Relaxed surfaces of Ba9Ge4O (I4/m)

Miller indices refer to the conventional cell with roughly a = 13.7 Å, c = 5.6 Å. A slab's termination, or an adsorbate's site, needn't be the most stable one. Unless it was free, the lattice is the bulk crystal's, which may come from another functional.

A (310) slab (27 Ba, 12 Ge and 3 O atoms), relaxed in r2SCAN with the first 16 atoms held:
42
Lattice="5.5911 0 0 2.7956 21.3307 0 0 0 28.6651" pbc="T T F"
Ba 5.591 10.265 12.166
Ba 5.591 19.598 12.233
Ba 2.796 2.1 12.6
Ba 2.796 12.554 13.119
Ge 2.796 8.762 13.615
Ge 5.591 3.548 14.103
Ba 2.796 5.48 14.088
Ba 0 0 14.333
O 2.796 0 14.333
Ba 5.591 15.851 14.577
Ge 2.796 17.782 14.562
Ge 5.591 12.569 15.05
Ba 5.591 8.777 15.546
Ba 5.591 19.231 16.065
Ba 2.796 1.733 16.432
Ba 2.796 11.066 16.499
Ba 2.796 18.296 8.049
Ba 5.591 10.303 8.388
Ba 5.591 20.971 8.859
Ba 5.591 14.095 9.432
Ge 5.591 17.415 9.478
Ge 2.796 11.9 9.757
Ba 5.591 3.069 10.016
O 5.591 8.658 10.147
Ba 2.796 8.286 10.222
Ge 2.796 4.837 10.561
Ge 2.796 21.013 10.63
Ba 2.796 17.115 11.393
Ba 5.591 6.322 11.605
Ba 2.796 15.008 17.061
Ba 5.591 4.216 17.272
Ge 5.591 0.318 18.035
Ge 5.591 16.494 18.104
Ba 5.591 13.045 18.443
O 2.796 12.673 18.518
Ba 2.796 18.262 18.649
Ge 5.591 9.43 18.908
Ge 2.796 3.915 19.188
Ba 2.796 7.236 19.233
Ba 2.796 0.36 19.806
Ba 2.796 11.028 20.277
Ba 5.591 3.035 20.617

A (310) slab (27 Ba, 12 Ge and 3 O atoms), relaxed in r2SCAN with the first 14 atoms held:
42
Lattice="5.5911 0 0 2.7956 21.3307 0 0 0 28.2313" pbc="T T F"
Ba 5.591 10.265 12.166
Ba 5.591 19.598 12.233
Ba 2.796 2.1 12.6
Ba 2.796 12.554 13.119
Ge 2.796 8.762 13.615
Ge 5.591 3.548 14.103
Ba 2.796 5.48 14.088
Ba 0 0 14.333
O 2.796 0 14.333
Ba 5.591 15.851 14.577
Ge 2.796 17.782 14.562
Ge 5.591 12.569 15.05
Ba 5.591 8.777 15.546
Ba 5.591 19.231 16.065
Ba 2.796 18.252 8.021
Ba 5.591 6.433 8.2
Ba 5.591 10.478 8.223
Ba 5.591 20.934 8.815
Ge 5.591 17.432 9.473
Ba 5.591 14.135 9.559
O 5.591 8.42 9.721
Ge 2.796 11.955 9.788
Ge 2.796 5.022 10.149
Ba 5.591 2.938 10.194
Ba 2.796 8.485 10.219
Ge 2.796 21.005 10.616
Ba 2.796 17.139 11.395
Ba 5.591 6.267 11.935
Ba 2.796 1.753 16.322
Ba 2.796 11.059 16.493
Ba 2.796 15.079 17.092
Ba 5.591 4.035 17.491
Ge 5.591 0.337 17.86
Ge 5.591 16.531 18.095
Ba 5.591 13.074 18.396
O 2.796 12.72 18.475
Ba 2.796 18.421 18.735
Ge 2.796 4.236 18.761
Ge 5.591 9.569 18.871
Ba 2.796 7.344 19.347
Ba 2.796 1.181 19.868
Ba 2.796 11.129 20.264

A (110) slab (18 Ba, 8 Ge and 2 O atoms), relaxed in r2SCAN:
28
Lattice="5.5911 0 0 2.7956 9.5394 0 0 0 35.3612" pbc="T T F"
Ba 5.591 2.806 8.238
Ge 2.796 1.615 9.644
Ba 2.796 8.762 10.231
Ba 2.796 4.64 10.89
Ge 5.591 6.291 11.579
Ba 5.591 2.62 12.334
O 2.796 9.488 12.758
Ba 5.591 9.521 12.824
Ba 2.796 6.914 13.602
Ge 2.796 3.276 14.329
Ba 5.591 5.016 15.164
Ba 5.591 0.626 15.595
Ge 5.591 8.193 16.189
Ba 2.796 2.229 17.44
Ba 2.796 7.31 17.921
Ge 5.591 1.347 19.172
Ba 5.591 8.914 19.766
Ba 5.591 4.524 20.198
Ge 2.796 6.263 21.033
Ba 2.796 2.625 21.759
Ba 5.591 0.018 22.537
O 2.796 0.051 22.603
Ba 5.591 6.919 23.027
Ge 5.591 3.248 23.782
Ba 2.796 4.899 24.471
Ba 2.796 0.777 25.13
Ge 2.796 7.925 25.717
Ba 5.591 6.733 27.123

A (121) slab (54 Ba, 24 Ge and 6 O atoms), relaxed in r2SCAN with the first 30 atoms held:
84
Lattice="12.7018 0 0 -3.6917 19.5354 0 0 0 28.1028" pbc="T T F"
Ba 1.846 8.865 12.001
Ba 0 18.633 12.001
Ba 5.684 8.194 12.209
Ba 3.838 17.962 12.209
Ba 0.17 4.126 12.467
Ba -1.676 13.893 12.467
Ba 8.938 6.426 12.702
Ba 7.093 16.193 12.702
Ge 2.654 2.101 13.596
Ge 0.808 11.869 13.596
Ge -0.615 7.051 13.817
Ge -2.461 16.818 13.817
Ba 3.233 5.736 13.875
Ba 1.387 15.504 13.875
O 3.692 8.414 14.051
O 1.846 18.181 14.051
Ba 5.996 1.324 14.228
Ba 4.15 11.091 14.228
Ge 9.844 0.009 14.286
Ge 7.998 9.777 14.286
Ge 6.575 4.959 14.507
Ge 4.729 14.727 14.507
Ba 0.291 0.634 15.401
Ba -1.555 10.402 15.401
Ba 9.06 2.934 15.636
Ba 7.214 12.702 15.636
Ba 1.699 8.634 15.893
Ba -0.147 18.401 15.893
Ba 5.538 7.963 16.102
Ba 3.692 17.73 16.102
Ba 12.288 0.111 8.124
Ba 2.107 9.047 8.447
Ba 0.09 18.793 8.399
Ba 5.693 7.644 8.517
Ba 3.736 17.621 8.49
Ba 8.78 4.117 8.551
Ba 6.823 14.145 8.622
Ba 0.055 13.248 8.819
Ba -0.588 6.444 9.544
Ge 11.704 2.941 9.62
O -2.042 19.016 9.613
Ba 2.412 2.915 9.692
Ge 8.586 7.173 9.674
Ge 9.654 13.056 9.677
Ge 6.71 17.422 9.682
O 0.196 8.859 9.847
Ba -2.59 16.396 9.865
Ge 6.147 0.917 10.086
Ge 4.432 10.664 10.134
Ge 1.132 15.995 10.179
Ge 3.138 6.115 10.322
Ba 9.344 1.237 11.136
Ba -1.74 9.757 11.07
Ba 7.525 11.053 11.1
Ba 3.257 13.462 11.428
Ba 5.465 3.885 11.501
Ba -3.601 19.512 11.903
Ba 9.139 7.083 16.199
Ba 3.764 3.175 16.602
Ba 2.28 13.133 16.675
Ba -0.114 5.822 16.966
Ba -1.987 15.542 17.003
Ba 7.277 16.838 17.033
Ge 6.091 0.945 17.781
Ge 4.406 10.601 17.924
Ge 3.082 6.143 18.017
Ge 1.105 15.931 17.969
Ba 8.128 10.2 18.238
O 5.341 17.736 18.256
Ba 6.818 4.145 18.411
Ge -1.172 9.174 18.421
Ge 8.585 13.539 18.425
Ge -3.048 19.422 18.429
Ge 10.227 4.119 18.482
O 7.58 7.579 18.49
Ba 9.817 0.616 18.558
Ba 5.482 13.347 19.284
Ba -1.286 12.451 19.481
Ba 0.449 2.943 19.552
Ba 1.801 8.974 19.613
Ba -0.155 18.952 19.586
Ba 5.448 7.802 19.703
Ba 3.431 17.548 19.656
Ba 9.643 6.949 19.979

A (210) slab (36 Ba, 16 Ge and 4 O atoms), relaxed in r2SCAN with the first 26 atoms held:
56
Lattice="5.5911 0 0 0 30.1661 0 0 0 27.6864" pbc="T T F"
Ba 0 28.568 11.642
Ba 2.796 5.501 11.761
Ge 2.796 9.325 11.806
Ba 2.796 12.64 11.802
Ge 0 14.555 12.06
Ba 0 18.1 12.335
O 2.796 18.1 12.335
Ge 0 21.645 12.61
Ba 2.796 0.533 12.909
Ba 2.796 23.559 12.868
Ge 2.796 26.875 12.863
Ba 0 7.632 13.028
Ba 2.796 15.776 13.753
Ba 0 11.373 13.933
Ba 2.796 19.518 14.659
Ge 0 0.275 14.823
Ba 0 3.59 14.819
Ba 0 26.617 14.778
Ge 2.796 5.505 15.077
O 0 9.05 15.351
Ba 2.796 9.05 15.351
Ge 2.796 12.595 15.626
Ba 0 14.509 15.884
Ge 0 17.825 15.88
Ba 0 21.649 15.925
Ba 2.796 28.748 16.044
Ba 0 29.183 7.914
Ba 0 21.504 8.288
Ba 2.796 7.086 8.61
Ba 0 14.752 8.836
Ge 0 18.306 9.084
Ge 2.796 23.391 9.23
O 0 27.287 9.399
Ge 2.796 0.404 9.491
Ba 0 2.656 9.505
Ba 2.796 26.909 9.451
Ge 0 5.998 9.888
Ba 0 9.63 9.932
Ba 2.796 16.958 9.987
Ba 0 24.696 10.427
Ba 2.796 20.461 10.825
Ba 0 6.688 16.861
Ba 2.796 2.454 17.26
Ba 0 10.192 17.699
Ba 2.796 17.519 17.754
Ge 2.796 21.152 17.799
Ba 0 0.241 18.235
Ba 2.796 24.493 18.181
Ge 0 26.745 18.195
O 2.796 30.029 18.287
Ge 0 3.758 18.457
Ge 2.796 8.843 18.603
Ba 2.796 12.397 18.85
Ba 0 20.064 19.076
Ba 2.796 5.645 19.398
Ba 2.796 28.132 19.772

A (001) slab (36 Ba, 16 Ge and 4 O atoms), relaxed in r2SCAN with the first 28 atoms held:
56
Lattice="13.4907 0 0 0 13.4907 0 0 0 24.1867" pbc="T T F"
Ba 0 0 10.696
Ge 10.197 1.34 10.696
Ba 4.78 1.624 10.696
Ge 1.34 3.294 10.696
Ba 8.189 4.438 10.696
Ba 11.867 4.78 10.696
Ba 4.438 5.301 10.696
O 6.745 6.745 10.696
Ba 9.053 8.189 10.696
Ba 1.624 8.71 10.696
Ba 5.301 9.053 10.696
Ge 12.151 10.197 10.696
Ba 8.71 11.867 10.696
Ge 3.294 12.151 10.696
O 0 0 13.491
Ba 2.308 1.444 13.491
Ba 8.369 1.965 13.491
Ba 12.047 2.308 13.491
Ge 5.406 3.452 13.491
Ba 1.965 5.121 13.491
Ge 10.039 5.406 13.491
Ba 6.745 6.745 13.491
Ge 3.452 8.085 13.491
Ba 11.526 8.369 13.491
Ge 8.085 10.039 13.491
Ba 1.444 11.183 13.491
Ba 5.121 11.526 13.491
Ba 11.183 12.047 13.491
Ba 8.111 2.475 7.419
Ba 2.475 5.379 7.419
Ba 11.016 8.111 7.419
Ba 5.379 11.016 7.419
Ba 6.745 6.745 7.719
O 0 0 8.061
Ba 2.416 1.288 8.13
Ba 12.203 2.416 8.13
Ge 5.192 3.513 8.055
Ge 9.978 5.192 8.055
Ge 3.513 8.299 8.055
Ge 8.299 9.978 8.055
Ba 1.288 11.075 8.13
Ba 11.075 12.203 8.13
Ge 10.258 1.553 16.132
Ge 1.553 3.233 16.132
Ba 8.033 4.33 16.056
Ba 4.33 5.457 16.056
O 6.745 6.745 16.126
Ba 9.161 8.033 16.056
Ba 5.457 9.161 16.056
Ge 11.937 10.258 16.132
Ge 3.233 11.937 16.132
Ba 0 0 16.468
Ba 4.271 1.366 16.768
Ba 12.125 4.271 16.768
Ba 1.366 9.22 16.768
Ba 9.22 12.125 16.768

A (310) slab (45 Ba, 20 Ge and 5 O atoms), relaxed in r2SCAN with the first 26 atoms held:
70
Lattice="5.5911 0 0 2.7956 21.3307 0 0 0 37.1974" pbc="T T F"
Ba 5.591 15.851 14.577
Ge 2.796 17.782 14.562
Ge 5.591 12.569 15.05
Ba 5.591 8.777 15.546
Ba 5.591 19.231 16.065
Ba 2.796 1.733 16.432
Ba 2.796 11.066 16.499
Ba 2.796 14.898 16.866
Ba 5.591 4.021 17.385
Ge 5.591 0.229 17.881
Ge 5.591 16.347 18.369
Ba 2.796 18.278 18.354
O 2.796 12.798 18.599
Ba 5.591 12.798 18.599
Ba 2.796 7.318 18.843
Ge 5.591 9.25 18.828
Ge 2.796 4.037 19.317
Ba 2.796 0.245 19.813
Ba 2.796 10.699 20.331
Ba 2.796 14.531 20.698
Ba 5.591 2.534 20.765
Ba 5.591 6.366 21.132
Ba 5.591 16.82 21.651
Ge 5.591 13.028 22.147
Ge 2.796 7.814 22.636
Ba 5.591 9.746 22.62
Ba 2.796 18.301 8.031
Ba 5.591 10.311 8.406
Ba 5.591 20.95 8.89
Ba 5.591 14.107 9.385
Ge 5.591 17.416 9.48
Ge 2.796 11.93 9.735
Ba 5.591 3.079 10.001
O 5.591 8.7 10.183
Ba 2.796 8.35 10.267
Ge 2.796 4.864 10.542
Ge 2.796 21.005 10.63
Ba 2.796 17.113 11.371
Ba 5.591 6.355 11.569
Ba 5.591 10.333 12.221
Ba 5.591 19.558 12.303
Ba 2.796 2.13 12.553
Ba 2.796 12.563 13.055
Ge 2.796 8.824 13.631
Ba 2.796 5.488 14.037
Ge 5.591 3.508 14.129
Ba 5.591 0.042 14.317
O 5.591 21.274 14.342
Ba 2.796 4.225 22.88
O 5.591 4.323 22.855
Ge 2.796 0.758 23.068
Ba 2.796 20.109 23.16
Ge 2.796 16.773 23.567
Ba 2.796 13.034 24.143
Ba 5.591 2.137 24.645
Ba 5.591 6.039 24.895
Ba 5.591 15.264 24.976
Ba 5.591 19.242 25.629
Ba 2.796 8.484 25.827
Ge 2.796 4.592 26.567
Ge 2.796 20.733 26.655
Ba 2.796 17.247 26.93
O 5.591 16.897 27.014
Ba 2.796 1.187 27.197
Ge 2.796 13.667 27.463
Ge 5.591 8.181 27.718
Ba 5.591 11.49 27.812
Ba 5.591 4.647 28.308
Ba 5.591 15.286 28.792
Ba 2.796 7.296 29.167
